Relaxed structures: R-3c TeO3(01-12) on 4H SiC(11-20)

2 cells of TeO3(01-12) on 1 of SiC(11-20), with [01-1-1] along [1-100]; the film is strained by +3.0% and +2.8% in the plane and −0.1% along its normal. The learned potential PET-MAD placed the film on the substrate, for up to three pairs of terminations. DFT then relaxed up to 6 Å on each side of the interface, with the rest of the substrate held and the rest of the film rigid, and the same atoms of each slab alone.

The interface (48 C, 72 O, 48 Si and 24 Te atoms), relaxed in r2SCAN+rVV10:
192
Lattice="5.3243 0 0 0 10.0628 0 0 0 53.76" pbc="T T F"
C 2.645 1.851 7.343
C 2.679 6.88 7.348
C 0.902 4.351 7.425
C 4.418 9.383 7.426
Si 2.85 0.123 7.585
Si 1.081 2.62 7.613
Si 2.468 5.153 7.589
Si 4.242 7.652 7.615
Si 3.545 2.509 8.835
Si 1.777 7.544 8.835
C 5.302 1.866 8.881
C 3.55 4.388 8.879
Si 5.302 5.022 8.86
C 0.02 6.898 8.882
C 1.769 9.423 8.879
Si 0.018 10.053 8.862
C 2.665 1.886 10.419
Si 0.885 2.518 10.45
C 0.871 4.41 10.431
Si 2.649 5.029 10.446
C 2.658 6.919 10.418
C 4.45 9.441 10.434
Si 2.672 10.06 10.446
Si 4.438 7.549 10.45
C 5.322 1.882 11.97
Si 3.547 2.513 11.964
C 3.547 4.406 11.967
Si 5.322 5.027 11.97
C 0.002 6.913 11.97
Si 1.776 7.545 11.964
C 1.777 9.437 11.968
Si 0.002 10.059 11.97
C 2.662 1.884 13.505
Si 0.887 2.515 13.505
C 0.887 4.407 13.505
Si 2.662 5.03 13.505
C 2.662 6.916 13.505
Si 4.437 7.546 13.505
C 4.437 9.438 13.505
Si 2.662 10.062 13.505
C 0 1.884 15.041
Si 3.549 2.515 15.041
C 3.549 4.407 15.041
Si 0 5.03 15.041
C 0 6.916 15.041
Si 1.775 7.546 15.041
C 1.775 9.438 15.041
Si 0 10.062 15.041
C 2.662 1.884 16.578
Si 0.887 2.515 16.578
C 0.887 4.407 16.578
Si 2.662 5.03 16.578
C 2.662 6.916 16.578
Si 4.437 7.546 16.578
C 4.437 9.438 16.578
Si 2.662 10.062 16.578
C 0 1.884 18.115
Si 3.549 2.515 18.115
C 3.549 4.407 18.115
Si 0 5.03 18.115
C 0 6.916 18.115
Si 1.775 7.546 18.115
C 1.775 9.438 18.115
Si 0 10.062 18.115
C 2.662 1.88 19.633
Si 2.651 5.033 19.643
C 2.672 6.918 19.629
Si 0.889 2.513 19.655
C 0.875 4.408 19.675
Si 4.446 7.546 19.653
C 4.447 9.44 19.672
Si 2.668 10.061 19.664
Si 3.556 2.504 21.149
Si 0.017 0.009 21.217
C 0.013 1.893 21.195
C 3.518 4.394 21.183
Si 5.289 5.038 21.219
C 0.018 6.922 21.179
Si 1.792 7.545 21.154
C 1.792 9.434 21.232
C 2.727 6.902 22.629
C 2.671 1.875 22.655
Si 2.578 5.037 22.678
Si 2.711 0.007 22.77
Si 0.903 2.521 22.765
C 0.805 4.41 22.817
Si 4.494 7.556 22.753
C 4.477 9.449 22.79
Si 3.646 2.478 24.097
Si 1.837 7.463 24.115
C 3.423 4.347 24.192
C 0.121 6.913 24.19
Si 0.054 0.084 24.294
C 0.032 1.904 24.264
Si 5.141 5.144 24.313
C 1.784 9.372 24.334
O 2.782 1.847 25.341
O 2.555 4.479 25.375
O 2.809 7.019 25.374
O 2.173 9.439 25.756
O 4.727 9.78 25.809
O 5.036 4.978 26.026
Te 0.738 2.731 26.72
Te 3.275 0.634 26.751
Te 3.284 5.697 26.752
Te 0.614 7.711 26.841
O 4.35 2.105 27.343
O 1.585 1.165 27.473
O 1.568 6.109 27.465
O 4.223 7.166 27.491
O 3.62 4.715 28.373
O 3.637 9.757 28.369
O 0.941 3.515 28.519
O 0.971 8.55 28.527
O 0.018 1.274 29.836
O 2.708 1.917 29.809
O 0.019 6.316 29.838
O 2.698 6.945 29.818
Te 3.719 0.34 30.293
Te 1.063 2.855 30.291
Te 3.716 5.362 30.284
Te 1.068 7.882 30.318
O 2.059 4.468 30.739
O 2.059 9.5 30.739
O 4.76 3.807 30.788
O 4.76 8.838 30.788
O 3.804 1.048 32.074
O 1.281 2.155 32.071
O 3.804 6.08 32.074
O 1.281 7.186 32.071
O 3.022 3.765 33.409
O 0.327 4.434 33.355
O 3.022 8.797 33.409
O 0.327 9.466 33.355
Te 4.023 0.344 33.844
Te 1.357 2.86 33.844
Te 4.023 5.375 33.844
Te 1.357 7.891 33.844
O 2.396 1.291 34.33
O 5.019 1.953 34.282
O 2.396 6.323 34.33
O 5.019 6.984 34.282
O 1.44 3.564 35.616
O 4.241 4.67 35.614
O 1.44 8.595 35.616
O 4.241 9.702 35.614
O 3.286 1.919 36.898
O 3.286 6.95 36.898
O 0.657 1.25 36.952
O 0.657 6.281 36.952
Te 4.316 0.344 37.387
Te 1.658 2.859 37.386
Te 4.316 5.376 37.387
Te 1.658 7.891 37.386
O 2.654 4.468 37.824
O 2.654 9.5 37.824
O 0.031 3.807 37.873
O 0.031 8.838 37.873
O 4.399 1.048 39.159
O 1.876 2.155 39.156
O 4.399 6.08 39.159
O 1.876 7.186 39.156
O 0.921 4.434 40.44
O 0.921 9.466 40.44
O 3.617 3.765 40.494
O 3.617 8.797 40.494
Te 4.611 0.342 40.911
Te 4.611 5.373 40.911
Te 1.959 2.855 40.983
Te 1.959 7.887 40.983
O 0.313 1.909 41.434
O 0.313 6.941 41.434
O 2.99 1.267 41.477
O 2.99 6.299 41.477
O 4.747 4.616 42.674
O 4.747 9.647 42.674
O 2.081 3.537 42.823
O 2.081 8.568 42.823
O 1.128 1.351 44.038
O 1.128 6.383 44.038
O 3.914 2.012 44.12
O 3.914 7.043 44.12
Te 4.852 0.361 44.374
Te 4.852 5.392 44.374
Te 2.201 2.9 44.7
Te 2.201 7.931 44.7
O 0.549 3.97 45.149
O 3.252 4.583 45.051
O 0.549 9.002 45.149
O 3.252 9.615 45.051
O 2.258 2.324 46.4
O 2.258 7.355 46.4

The strained slab of R-3c TeO3(01-12) alone (72 O and 24 Te atoms), relaxed in r2SCAN+rVV10:
96
Lattice="5.3243 0 0 0 10.0628 0 0 0 35.84" pbc="T T F"
O 3.444 0.856 7.163
O 3.444 5.888 7.163
O 5.152 4.239 8.434
O 5.152 9.269 8.434
O 2.445 3.645 8.54
O 2.446 8.676 8.539
Te 3.504 0.295 8.843
Te 3.503 5.326 8.844
Te 0.854 2.825 9.174
Te 0.854 7.856 9.174
O 1.801 1.196 9.434
O 1.8 6.226 9.435
O 4.596 1.831 9.5
O 4.597 6.862 9.5
O 3.625 4.71 10.735
O 3.625 9.743 10.734
O 0.953 3.579 10.874
O 0.953 8.61 10.874
O 0.048 1.304 12.134
O 2.697 1.923 12.09
O 0.048 6.335 12.134
O 2.697 6.954 12.09
Te 3.738 0.343 12.553
Te 1.087 2.859 12.631
Te 3.738 5.374 12.553
Te 1.087 7.891 12.631
O 2.083 4.464 13.044
O 2.083 9.495 13.044
O 4.784 3.803 13.092
O 4.784 8.834 13.092
O 3.828 1.044 14.379
O 1.305 2.15 14.376
O 3.828 6.075 14.379
O 1.305 7.182 14.376
O 3.046 3.761 15.714
O 0.35 4.43 15.66
O 3.046 8.792 15.714
O 0.35 9.461 15.66
Te 4.047 0.339 16.149
Te 1.381 2.856 16.149
Te 4.047 5.371 16.149
Te 1.381 7.887 16.149
O 2.42 1.287 16.635
O 5.043 1.948 16.586
O 2.42 6.318 16.635
O 5.043 6.98 16.586
O 1.464 3.56 17.921
O 4.265 4.666 17.919
O 1.464 8.591 17.921
O 4.265 9.697 17.919
O 3.31 1.914 19.203
O 3.31 6.946 19.203
O 0.681 1.245 19.257
O 0.681 6.277 19.257
Te 4.34 0.34 19.691
Te 1.682 2.855 19.691
Te 4.34 5.371 19.691
Te 1.682 7.886 19.691
O 2.678 4.464 20.129
O 2.678 9.495 20.129
O 0.055 3.803 20.177
O 0.055 8.834 20.177
O 4.423 1.044 21.464
O 1.9 2.15 21.461
O 4.423 6.075 21.464
O 1.9 7.182 21.461
O 0.946 4.43 22.745
O 0.946 9.461 22.745
O 3.641 3.761 22.799
O 3.641 8.792 22.799
Te 4.635 0.337 23.216
Te 4.635 5.369 23.216
Te 1.983 2.851 23.288
Te 1.983 7.882 23.288
O 0.337 1.905 23.739
O 0.337 6.936 23.739
O 3.014 1.263 23.781
O 3.014 6.295 23.781
O 4.771 4.612 24.979
O 4.771 9.643 24.979
O 2.105 3.533 25.128
O 2.105 8.564 25.128
O 1.152 1.347 26.343
O 1.152 6.379 26.343
O 3.938 2.007 26.425
O 3.938 7.039 26.425
Te 4.876 0.356 26.679
Te 4.876 5.388 26.679
Te 2.225 2.895 27.005
Te 2.225 7.927 27.005
O 3.276 4.579 27.355
O 3.276 9.611 27.355
O 0.573 3.966 27.454
O 0.573 8.997 27.454
O 2.282 2.32 28.704
O 2.282 7.351 28.704
